Relaxed structures from a DFT study of a 3-layer stack of GaS in AbbA BccB CaaC stacking; sites lettered from the bottom, anions in capitals

They can include metastable forms, forms that only their symmetry keeps from distorting, and reference structures, such as a clean host or a free molecule. Many lattices were held, and may come from another functional.

A free-standing sheet (6 Ga and 6 S atoms), relaxed in r2SCAN+rVV10:
12
Lattice="3.0972 -1.7882 0 3.0972 1.7882 0 0 0 35" pbc="T T F"
S 0 0 7.426
Ga 2.065 0 8.503
Ga 2.065 0 10.94
S 0 0 12.016
S 2.065 0 15.206
Ga 4.13 0 16.281
Ga 4.13 0 18.719
S 2.065 0 19.794
S 4.13 0 22.984
Ga 0 0 24.06
Ga 0 0 26.497
S 4.13 0 27.574

A free-standing sheet (6 Ga and 6 S atoms), relaxed in rev-vdW-DF2:
12
Lattice="3.1181 -1.8002 0 3.1181 1.8002 0 0 0 35" pbc="T T F"
S 0 0 7.413
Ga 2.079 0 8.506
Ga 2.079 0 10.959
S 0 0 12.053
S 2.079 0 15.18
Ga 4.157 0 16.273
Ga 4.157 0 18.727
S 2.079 0 19.82
S 4.157 0 22.947
Ga 0 0 24.04
Ga 0 0 26.494
S 4.157 0 27.587

A free-standing sheet (6 Ga and 6 S atoms), relaxed in optB86b-vdW:
12
Lattice="3.1107 -1.796 0 3.1107 1.796 0 0 0 35" pbc="T T F"
S 0 0 7.413
Ga 2.074 0 8.509
Ga 2.074 0 10.958
S 0 0 12.054
S 2.074 0 15.18
Ga 4.148 0 16.275
Ga 4.148 0 18.725
S 2.074 0 19.821
S 4.148 0 22.946
Ga 0 0 24.042
Ga 0 0 26.491
S 4.148 0 27.587

A free-standing sheet (6 Ga and 6 S atoms), relaxed in LDA:
12
Lattice="3.059 -1.7661 0 3.059 1.7661 0 0 0 35" pbc="T T F"
S 0 0 7.619
Ga 2.039 0 8.702
Ga 2.039 0 11.111
S 0 0 12.195
S 2.039 0 15.211
Ga 4.079 0 16.295
Ga 4.079 0 18.705
S 2.039 0 19.789
S 4.079 0 22.806
Ga 0 0 23.889
Ga 0 0 26.298
S 4.079 0 27.381
